Relaxed surfaces of IrCu9Ga2Pt4 (Cmmm)

Miller indices refer to the conventional cell with roughly a = 10.6 Å, b = 10.6 Å, c = 3.7 Å. A slab's termination, or an adsorbate's site, needn't be the most stable one. Unless it was free, the lattice is the bulk crystal's, which may come from another functional.

A (041) slab (36 Cu, 8 Ga, 4 Ir and 16 Pt atoms), relaxed in RPBE:
64
Lattice="10.7482 0 0 -5.3845 9.3022 0 0 0 21.0142" pbc="T T F"
Ga 3.94 0.76 7.111
Ga 6.68 5.512 7.111
Cu 1.283 0.741 7.191
Pt 6.572 0.806 7.245
Cu 9.293 0.839 7.244
Cu -0.124 3.097 7.161
Pt 2.539 3.077 7.213
Cu 5.286 3.15 7.234
Pt 7.958 3.211 7.245
Cu 1.322 5.435 7.224
Cu -1.367 5.481 7.241
Pt 3.973 5.563 7.213
Cu -0.065 7.74 7.241
Cu 5.365 7.82 7.191
Cu 2.621 7.857 7.161
Ir -2.692 7.75 7.319
Ir 10.715 0.019 9.338
Cu 5.374 0.001 9.41
Cu 8.056 0.07 9.396
Pt 3.999 2.238 9.433
Ga 1.313 2.287 9.397
Cu 9.339 2.295 9.396
Pt -0.037 4.586 9.363
Cu 2.696 4.643 9.427
Pt 5.431 4.72 9.433
Cu 8.055 4.65 9.41
Cu -1.342 6.971 9.409
Pt 1.377 7.037 9.363
Ga 4.042 7.02 9.397
Cu 6.737 2.313 9.451
Cu -3.991 7.019 9.452
Cu -2.71 9.24 9.452
Cu 0.044 1.456 11.618
Cu 2.726 1.525 11.604
Cu 5.426 1.589 11.562
Ga -1.327 3.809 11.617
Cu 6.706 3.81 11.562
Cu 4.058 3.858 11.605
Pt -2.715 6.109 11.582
Cu 0.02 6.186 11.587
Cu 5.409 6.179 11.604
Cu -4.022 8.516 11.563
Ga 1.403 8.542 11.617
Cu 4.125 8.534 11.618
Pt -1.284 8.592 11.582
Ir 8.134 1.507 11.676
Pt 1.339 3.792 11.651
Pt 2.752 6.243 11.651
Ir 5.408 3.079 13.695
Pt 1.528 0.721 13.769
Cu 9.556 0.688 13.77
Cu 6.817 0.786 13.823
Cu 8.099 3.009 13.823
Cu 2.78 3.09 13.773
Pt -1.257 5.266 13.801
Cu 4.083 5.348 13.773
Cu 1.393 5.394 13.791
Pt 5.505 7.618 13.769
Cu -2.57 7.68 13.781
Pt 0.177 7.752 13.801
Ga 4.16 0.767 13.903
Cu 0.095 2.972 13.853
Ga 6.784 5.317 13.903
Cu 2.839 7.732 13.853

A (041) slab with C added as an adsorbate (1 C, 36 Cu, 8 Ga, 4 Ir and 16 Pt atoms), relaxed in RPBE with the first 32 atoms held:
65
Lattice="5.3637 9.3022 0 -10.7482 0 0 0 0 21.0142" pbc="T T F"
Cu -9.465 0.741 5.941
Ga -6.808 0.76 5.861
Cu -0.124 3.097 5.911
Ga -4.069 5.512 5.861
Cu -5.383 7.82 5.941
Cu 2.621 7.857 5.911
Pt -4.176 0.806 5.995
Cu -1.456 0.839 5.994
Pt -8.209 3.077 5.963
Cu -5.462 3.15 5.984
Pt -2.79 3.211 5.995
Cu 1.322 5.435 5.974
Cu -1.367 5.481 5.991
Pt -6.775 5.563 5.963
Cu -0.065 7.74 5.991
Ir -2.692 7.75 6.069
Ir -0.034 0.019 8.088
Cu -2.692 0.07 8.146
Cu -1.41 2.295 8.146
Ga 1.313 2.287 8.147
Pt -0.037 4.586 8.113
Pt 1.377 7.037 8.113
Ga 4.042 7.02 8.147
Cu -5.374 0.001 8.16
Pt -6.749 2.238 8.183
Cu -4.011 2.313 8.201
Cu -8.052 4.643 8.177
Pt -5.318 4.72 8.183
Cu -2.693 4.65 8.16
Cu -3.991 7.019 8.202
Cu -1.342 6.971 8.159
Cu -2.71 9.24 8.202
Cu -8.025 1.526 10.346
Cu -5.324 1.603 10.334
Cu -4.055 3.805 10.334
Cu -6.701 3.864 10.333
Pt -2.703 6.11 10.318
Cu -5.341 6.181 10.346
Cu 0.03 6.18 10.333
Cu -4.025 8.518 10.302
Pt -1.278 8.581 10.318
Ir -2.632 1.517 10.437
Cu 0.034 1.46 10.364
Ga -1.334 3.8 10.378
Pt 1.343 3.791 10.407
Pt 2.755 6.24 10.407
Cu 4.117 8.541 10.364
Ga 1.407 8.553 10.378
Pt -9.225 0.718 12.511
Cu -1.149 0.662 12.527
Cu -7.941 3.079 12.516
Cu -6.643 5.33 12.516
Cu 1.403 5.388 12.543
Pt -5.242 7.624 12.511
Cu -2.56 7.673 12.531
Ga -6.645 0.684 12.581
Ir -5.284 3.047 12.573
Cu 0.123 2.969 12.617
Pt -1.253 5.245 12.551
Ga -3.921 5.409 12.581
Cu 2.856 7.708 12.617
Pt 0.197 7.759 12.551
Cu -3.791 0.704 12.759
Cu -2.509 2.928 12.759
C -4.134 2.384 13.766

A (041) slab with C added as an adsorbate (1 C, 36 Cu, 8 Ga, 4 Ir and 16 Pt atoms), relaxed in RPBE with the first 32 atoms held:
65
Lattice="5.3637 9.3022 0 -10.7482 0 0 0 0 21.0142" pbc="T T F"
Cu -9.465 0.741 5.941
Ga -6.808 0.76 5.861
Cu -0.124 3.097 5.911
Ga -4.069 5.512 5.861
Cu -5.383 7.82 5.941
Cu 2.621 7.857 5.911
Pt -4.176 0.806 5.995
Cu -1.456 0.839 5.994
Pt -8.209 3.077 5.963
Cu -5.462 3.15 5.984
Pt -2.79 3.211 5.995
Cu 1.322 5.435 5.974
Cu -1.367 5.481 5.991
Pt -6.775 5.563 5.963
Cu -0.065 7.74 5.991
Ir -2.692 7.75 6.069
Ir -0.034 0.019 8.088
Cu -2.692 0.07 8.146
Cu -1.41 2.295 8.146
Ga 1.313 2.287 8.147
Pt -0.037 4.586 8.113
Pt 1.377 7.037 8.113
Ga 4.042 7.02 8.147
Cu -5.374 0.001 8.16
Pt -6.749 2.238 8.183
Cu -4.011 2.313 8.201
Cu -8.052 4.643 8.177
Pt -5.318 4.72 8.183
Cu -2.693 4.65 8.16
Cu -3.991 7.019 8.202
Cu -1.342 6.971 8.159
Cu -2.71 9.24 8.202
Cu -5.322 1.586 10.312
Cu -4.038 3.812 10.311
Cu -6.678 3.851 10.35
Pt -2.708 6.117 10.311
Cu 0.029 6.181 10.326
Cu -4.029 8.52 10.299
Pt -1.288 8.582 10.311
Cu -8.001 1.542 10.376
Ir -2.642 1.524 10.449
Cu 0.033 1.458 10.366
Ga -1.326 3.813 10.358
Pt 1.355 3.787 10.408
Cu -5.342 6.152 10.376
Pt 2.765 6.232 10.408
Ga 1.399 8.539 10.358
Cu 4.118 8.543 10.366
Pt -9.227 0.715 12.514
Cu -1.192 0.687 12.535
Pt -1.243 5.261 12.544
Cu 1.377 5.404 12.546
Pt -5.242 7.627 12.514
Cu -2.564 7.676 12.525
Pt 0.187 7.742 12.544
Ga -6.603 0.652 12.599
Cu -3.88 0.737 12.636
Ir -5.244 3.026 12.554
Cu -2.58 2.988 12.637
Cu 0.069 2.958 12.599
Cu -8.084 3.101 12.625
Cu -6.733 5.441 12.624
Ga -3.871 5.388 12.6
Cu 2.838 7.759 12.6
C -6.516 3.755 13.568

A (041) slab with C added as an adsorbate (1 C, 36 Cu, 8 Ga, 4 Ir and 16 Pt atoms), relaxed in RPBE with the first 32 atoms held:
65
Lattice="5.3637 9.3022 0 -10.7482 0 0 0 0 21.0142" pbc="T T F"
Cu -9.465 0.741 5.941
Ga -6.808 0.76 5.861
Cu -0.124 3.097 5.911
Ga -4.069 5.512 5.861
Cu -5.383 7.82 5.941
Cu 2.621 7.857 5.911
Pt -4.176 0.806 5.995
Cu -1.456 0.839 5.994
Pt -8.209 3.077 5.963
Cu -5.462 3.15 5.984
Pt -2.79 3.211 5.995
Cu 1.322 5.435 5.974
Cu -1.367 5.481 5.991
Pt -6.775 5.563 5.963
Cu -0.065 7.74 5.991
Ir -2.692 7.75 6.069
Ir -0.034 0.019 8.088
Cu -2.692 0.07 8.146
Cu -1.41 2.295 8.146
Ga 1.313 2.287 8.147
Pt -0.037 4.586 8.113
Pt 1.377 7.037 8.113
Ga 4.042 7.02 8.147
Cu -5.374 0.001 8.16
Pt -6.749 2.238 8.183
Cu -4.011 2.313 8.201
Cu -8.052 4.643 8.177
Pt -5.318 4.72 8.183
Cu -2.693 4.65 8.16
Cu -3.991 7.019 8.202
Cu -1.342 6.971 8.159
Cu -2.71 9.24 8.202
Cu 0.029 1.462 10.344
Cu -5.335 1.595 10.32
Cu -4.053 3.818 10.32
Ga -1.331 3.805 10.326
Cu -6.702 3.864 10.343
Cu 0.03 6.18 10.318
Cu -4.022 8.517 10.308
Ga 1.404 8.548 10.326
Cu 4.113 8.545 10.344
Cu -8.019 1.512 10.356
Ir -2.632 1.518 10.426
Pt 1.331 3.8 10.412
Pt -2.667 6.101 10.384
Cu -5.326 6.183 10.356
Pt 2.742 6.246 10.412
Pt -1.252 8.554 10.384
Cu -1.251 0.721 12.515
Pt -9.294 0.763 12.503
Cu -0.001 2.978 12.543
Cu -8.012 3.117 12.521
Ir -5.386 3.106 12.452
Cu -6.712 5.373 12.521
Pt -5.317 7.661 12.503
Cu -2.689 7.748 12.541
Cu 2.786 7.811 12.543
Cu -3.986 0.834 12.558
Cu -2.719 3.032 12.558
Cu 1.412 5.383 12.606
Ga -6.695 0.86 12.713
Pt -1.408 5.299 12.71
Ga -4.099 5.363 12.713
Pt 0.072 7.866 12.71
C -0.026 6.212 13.64
